Relaxed structures: I4/mmm Bi2O2Se(101) on P-3m1 MgI2(0001)

5 cells of Bi2O2Se(101) on 8 of MgI2(0001), with [13-1] along [11-20]; the film is strained by +0.1% and −4.1% in the plane and +2.0% along its normal. The learned potential PET-MAD placed the film on the substrate, for up to three pairs of terminations. DFT then relaxed up to 6 Å on each side of the interface, with the rest of the substrate held and the rest of the film rigid, and the same atoms of each slab alone.

The interface (60 Bi, 48 I, 24 Mg, 60 O and 30 Se atoms), relaxed in r2SCAN+rVV10:
222
Lattice="-8.3107 0 0 4.1553 -14.3945 0 0 0 56" pbc="T T F"
I -2.081 -13.199 7.372
I 2.075 -13.199 7.372
I -4.158 -9.6 7.372
I -0.003 -9.6 7.372
I -6.236 -6.002 7.372
I -2.08 -6.002 7.372
I -4.158 -2.403 7.372
I -0.003 -2.403 7.372
Mg -2.083 -10.801 9.026
Mg 2.073 -10.801 9.026
Mg -4.16 -7.203 9.026
Mg -0.005 -7.203 9.026
Mg -6.238 -3.604 9.026
Mg -2.083 -3.604 9.026
Mg -4.16 -0.006 9.026
Mg -0.005 -0.006 9.026
I -4.16 -12 10.687
I -0.005 -12 10.687
I -2.083 -8.401 10.687
I 2.073 -8.401 10.687
I -4.16 -4.803 10.687
I -0.005 -4.803 10.687
I -6.238 -1.204 10.687
I -2.082 -1.204 10.687
I -2.078 -13.195 14.207
I 2.078 -13.195 14.207
I -4.155 -9.596 14.207
I 0 -9.596 14.207
I -6.233 -5.998 14.207
I -2.078 -5.998 14.207
I -4.155 -2.399 14.207
I 0 -2.399 14.207
Mg -2.078 -10.796 15.873
Mg 2.078 -10.796 15.873
Mg -4.155 -7.197 15.873
Mg 0 -7.197 15.873
Mg -6.233 -3.599 15.873
Mg -2.078 -3.599 15.873
Mg -4.155 0 15.873
Mg 0 0 15.873
I -4.155 -11.995 17.538
I 0 -11.995 17.538
I -2.078 -8.397 17.538
I 2.078 -8.397 17.538
I -4.155 -4.798 17.538
I 0 -4.798 17.538
I -6.233 -1.2 17.538
I -2.078 -1.2 17.538
I -2.062 -13.176 21.041
I 2.115 -13.199 21.032
I -4.118 -9.589 21.023
I 0.014 -9.575 21.04
I -6.22 -5.988 21.036
I -2.053 -5.981 21.025
I -4.132 -2.402 21.037
I 0.014 -2.382 21.036
Mg -4.118 -14.374 22.728
Mg -2.061 -10.764 22.732
Mg 2.127 -10.792 22.658
Mg -4.099 -7.189 22.675
Mg -0.012 -7.171 22.72
Mg -6.248 -3.594 22.693
Mg -2.03 -3.588 22.708
Mg -4.139 -0.002 22.667
I 0.06 -11.974 24.318
I 2.113 -8.37 24.31
I -4.149 -4.785 24.342
I -4.132 -11.977 24.411
I -2.061 -8.377 24.422
I 0.019 -4.793 24.409
I -6.187 -1.199 24.36
I -2.068 -1.188 24.384
Bi -1.532 -12.582 27.606
Bi 0.97 -9.713 27.587
Bi -4.836 -6.825 27.568
Bi -2.346 -3.931 27.574
Bi 0.135 -1.052 27.599
O -2.625 -6.199 27.737
O 0.676 -11.99 27.78
O -5.132 -9.104 27.75
O -0.134 -3.313 27.757
O -5.966 -0.453 27.785
Se 0.818 -6.955 28.619
Se -4.996 -4.076 28.639
Se -4.179 -12.705 28.701
Se -1.683 -9.829 28.661
Se -2.51 -1.192 28.689
O -0.918 -13.129 29.611
O 1.583 -10.252 29.592
O -4.225 -7.369 29.573
O -1.733 -4.487 29.578
O -7.561 -1.609 29.603
Bi 1.261 -12.48 29.812
Bi -4.549 -9.6 29.785
Bi -2.05 -6.715 29.775
Bi 0.44 -3.834 29.796
Bi -5.385 -0.96 29.819
Bi -2.236 -12.003 31.262
Bi 0.266 -9.127 31.258
Bi -5.544 -6.254 31.252
Bi -3.054 -3.376 31.252
Bi -0.571 -0.491 31.259
O -2.48 -14.265 31.532
O 0.014 -11.381 31.531
O -5.798 -8.507 31.522
O -3.303 -5.635 31.519
O -0.813 -2.756 31.525
Se 3.319 -11.943 32.498
Se -2.496 -9.062 32.488
Se -0.002 -6.186 32.478
Se -5.821 -3.311 32.481
Se -3.331 -0.431 32.493
O -1.689 -12.456 33.387
O 0.805 -9.577 33.387
O -5.013 -6.698 33.387
O -2.52 -3.819 33.387
O -0.027 -0.94 33.387
Bi 0.488 -11.81 33.755
Bi -5.33 -8.931 33.755
Bi -2.836 -6.052 33.755
Bi -0.343 -3.173 33.755
Bi -6.161 -0.294 33.755
Bi 2.821 -14.155 34.93
Bi -2.997 -11.276 34.93
Bi -0.503 -8.397 34.93
Bi -6.321 -5.518 34.93
Bi -3.828 -2.64 34.93
O -3.31 -13.508 35.302
O -0.817 -10.629 35.302
O 1.676 -7.75 35.302
O -4.141 -4.871 35.302
O -1.648 -1.992 35.302
Se -0.008 -14.027 36.234
Se 2.485 -11.148 36.234
Se -3.332 -8.269 36.234
Se -0.839 -5.39 36.234
Se -6.657 -2.511 36.234
O -2.527 -11.664 37.162
O -0.034 -8.785 37.162
O -5.851 -5.906 37.162
O -3.358 -3.027 37.162
O -0.865 -0.148 37.162
Bi -2.844 -13.896 37.531
Bi -0.351 -11.018 37.531
Bi 2.143 -8.139 37.531
Bi -3.675 -5.26 37.531
Bi -1.182 -2.381 37.531
Bi 1.982 -13.363 38.705
Bi -3.835 -10.484 38.705
Bi -1.342 -7.605 38.705
Bi 1.151 -4.726 38.705
Bi -4.666 -1.847 38.705
O -4.149 -12.716 39.078
O -1.655 -9.837 39.078
O 0.838 -6.958 39.078
O -4.98 -4.079 39.078
O -2.486 -1.2 39.078
Se -0.847 -13.234 40.01
Se 1.647 -10.355 40.01
Se -4.171 -7.477 40.01
Se -1.678 -4.598 40.01
Se -7.495 -1.719 40.01
O 2.452 -13.75 40.938
O -3.366 -10.871 40.938
O -0.872 -7.993 40.938
O -6.69 -5.114 40.938
O -4.197 -2.235 40.938
Bi -3.682 -13.104 41.306
Bi -1.189 -10.226 41.306
Bi 1.304 -7.347 41.306
Bi -4.513 -4.468 41.306
Bi -2.02 -1.589 41.306
Bi 1.144 -12.571 42.481
Bi -4.673 -9.692 42.481
Bi -2.18 -6.813 42.481
Bi 0.313 -3.934 42.481
Bi -5.505 -1.055 42.481
O 3.324 -11.924 42.853
O -2.494 -9.045 42.853
O -0.001 -6.166 42.853
O -5.818 -3.287 42.853
O -3.325 -0.408 42.853
Se -1.685 -12.442 43.785
Se 0.808 -9.563 43.785
Se -5.009 -6.684 43.785
Se -2.516 -3.806 43.785
Se -0.023 -0.927 43.785
O 1.619 -12.989 44.711
O -4.198 -10.111 44.711
O -1.705 -7.232 44.711
O 0.788 -4.353 44.711
O -5.03 -1.474 44.711
Bi -4.445 -12.372 44.998
Bi -1.952 -9.493 44.998
Bi 0.541 -6.614 44.998
Bi -5.277 -3.735 44.998
Bi -2.783 -0.856 44.998
Bi 0.363 -11.894 46.433
Bi -5.455 -9.015 46.433
Bi -2.962 -6.136 46.433
Bi -0.469 -3.257 46.433
Bi -6.286 -0.379 46.433
O 0.052 -14.131 46.654
O 2.545 -11.252 46.654
O -3.272 -8.373 46.654
O -0.779 -5.495 46.654
O -6.596 -2.616 46.654
Se -2.495 -11.69 47.539
Se -0.001 -8.811 47.539
Se -5.819 -5.932 47.539
Se -3.326 -3.053 47.539
Se -0.833 -0.174 47.539
O 0.962 -12.422 48.479
O -4.855 -9.543 48.479
O -2.362 -6.664 48.479
O 0.131 -3.785 48.479
O -5.686 -0.906 48.479
Bi 3.165 -11.795 48.655
Bi -2.653 -8.916 48.655
Bi -0.159 -6.037 48.655
Bi -5.977 -3.159 48.655
Bi -3.484 -0.28 48.655

The strained slab of I4/mmm Bi2O2Se(101) alone (60 Bi, 60 O and 30 Se atoms), relaxed in r2SCAN+rVV10:
150
Lattice="-8.3107 0 0 4.1553 -14.3945 0 0 0 34.56" pbc="T T F"
Bi -1.506 -12.574 6.737
Bi 0.987 -9.695 6.737
Bi -4.83 -6.816 6.737
Bi -2.337 -3.937 6.737
Bi 0.156 -1.058 6.737
O 0.698 -11.957 6.917
O -5.12 -9.078 6.917
O -2.626 -6.199 6.917
O -0.133 -3.321 6.917
O -5.95 -0.442 6.917
Se -4.145 -12.706 7.833
Se -1.652 -9.827 7.833
Se 0.841 -6.948 7.833
Se -4.976 -4.069 7.833
Se -2.483 -1.19 7.833
O -0.891 -13.122 8.735
O 1.602 -10.243 8.736
O -4.215 -7.364 8.735
O -1.722 -4.485 8.735
O -7.54 -1.606 8.736
Bi 1.281 -12.47 8.951
Bi -4.537 -9.591 8.951
Bi -2.043 -6.712 8.951
Bi 0.45 -3.833 8.951
Bi -5.368 -0.954 8.952
Bi -2.211 -12.005 10.415
Bi 0.283 -9.126 10.415
Bi -5.535 -6.247 10.415
Bi -3.041 -3.368 10.415
Bi -0.548 -0.489 10.415
O -2.452 -14.266 10.679
O 0.041 -11.387 10.679
O -5.777 -8.508 10.679
O -3.283 -5.629 10.679
O -0.79 -2.75 10.679
Se 3.344 -11.942 11.643
Se -2.473 -9.063 11.642
Se 0.02 -6.184 11.642
Se -5.798 -3.305 11.642
Se -3.304 -0.426 11.642
O -1.66 -12.458 12.542
O 0.833 -9.579 12.542
O -4.984 -6.701 12.542
O -2.491 -3.822 12.542
O 0.002 -0.943 12.542
Bi 0.516 -11.812 12.91
Bi -5.301 -8.933 12.91
Bi -2.808 -6.054 12.91
Bi -0.315 -3.176 12.91
Bi -6.132 -0.297 12.91
Bi 2.85 -14.158 14.085
Bi -2.968 -11.279 14.085
Bi -0.475 -8.4 14.085
Bi -6.292 -5.521 14.085
Bi -3.799 -2.642 14.085
O -3.282 -13.51 14.457
O -0.788 -10.632 14.457
O 1.705 -7.753 14.457
O -4.113 -4.874 14.457
O -1.619 -1.995 14.457
Se 0.02 -14.029 15.39
Se 2.514 -11.15 15.39
Se -3.304 -8.271 15.39
Se -0.811 -5.392 15.39
Se -6.628 -2.513 15.39
O -2.499 -11.666 16.318
O -0.005 -8.787 16.318
O -5.823 -5.908 16.318
O -3.329 -3.03 16.318
O -0.836 -0.151 16.318
Bi -2.815 -13.899 16.686
Bi -0.322 -11.02 16.686
Bi 2.171 -8.141 16.686
Bi -3.646 -5.262 16.686
Bi -1.153 -2.383 16.686
Bi 2.011 -13.365 17.861
Bi -3.806 -10.487 17.861
Bi -1.313 -7.608 17.861
Bi 1.18 -4.729 17.861
Bi -4.637 -1.85 17.861
O -4.12 -12.718 18.233
O -1.627 -9.839 18.233
O 0.866 -6.96 18.233
O -4.951 -4.082 18.233
O -2.458 -1.203 18.233
Se -0.818 -13.237 19.165
Se 1.675 -10.358 19.165
Se -4.142 -7.479 19.165
Se -1.649 -4.6 19.165
Se -7.466 -1.721 19.165
O 2.48 -13.753 20.093
O -3.337 -10.874 20.093
O -0.844 -7.995 20.093
O -6.661 -5.116 20.093
O -4.168 -2.237 20.093
Bi -3.654 -13.107 20.462
Bi -1.161 -10.228 20.462
Bi 1.333 -7.349 20.462
Bi -4.485 -4.47 20.462
Bi -1.992 -1.591 20.462
Bi 1.173 -12.573 21.636
Bi -4.645 -9.694 21.636
Bi -2.152 -6.816 21.636
Bi 0.341 -3.937 21.636
Bi -5.476 -1.058 21.636
O 3.352 -11.926 22.009
O -2.465 -9.047 22.009
O 0.028 -6.168 22.009
O -5.79 -3.289 22.009
O -3.296 -0.41 22.009
Se -1.657 -12.445 22.941
Se 0.837 -9.566 22.941
Se -4.981 -6.687 22.941
Se -2.487 -3.808 22.941
Se 0.006 -0.929 22.941
O 1.648 -12.992 23.867
O -4.17 -10.113 23.867
O -1.677 -7.234 23.867
O 0.816 -4.355 23.867
O -5.001 -1.476 23.867
Bi -4.417 -12.374 24.153
Bi -1.924 -9.495 24.153
Bi 0.57 -6.617 24.153
Bi -5.248 -3.738 24.153
Bi -2.755 -0.859 24.153
Bi 0.391 -11.897 25.588
Bi -5.426 -9.018 25.588
Bi -2.933 -6.139 25.588
Bi -0.44 -3.26 25.588
Bi -6.257 -0.381 25.588
O 0.081 -14.134 25.81
O 2.574 -11.255 25.81
O -3.244 -8.376 25.81
O -0.75 -5.497 25.81
O -6.568 -2.618 25.81
Se -2.466 -11.693 26.694
Se 0.027 -8.814 26.694
Se -5.79 -5.935 26.694
Se -3.297 -3.056 26.694
Se -0.804 -0.177 26.694
O 0.991 -12.424 27.634
O -4.826 -9.545 27.634
O -2.333 -6.667 27.634
O 0.16 -3.788 27.634
O -5.657 -0.909 27.634
Bi 3.193 -11.798 27.81
Bi -2.624 -8.919 27.81
Bi -0.131 -6.04 27.81
Bi -5.948 -3.161 27.81
Bi -3.455 -0.282 27.81
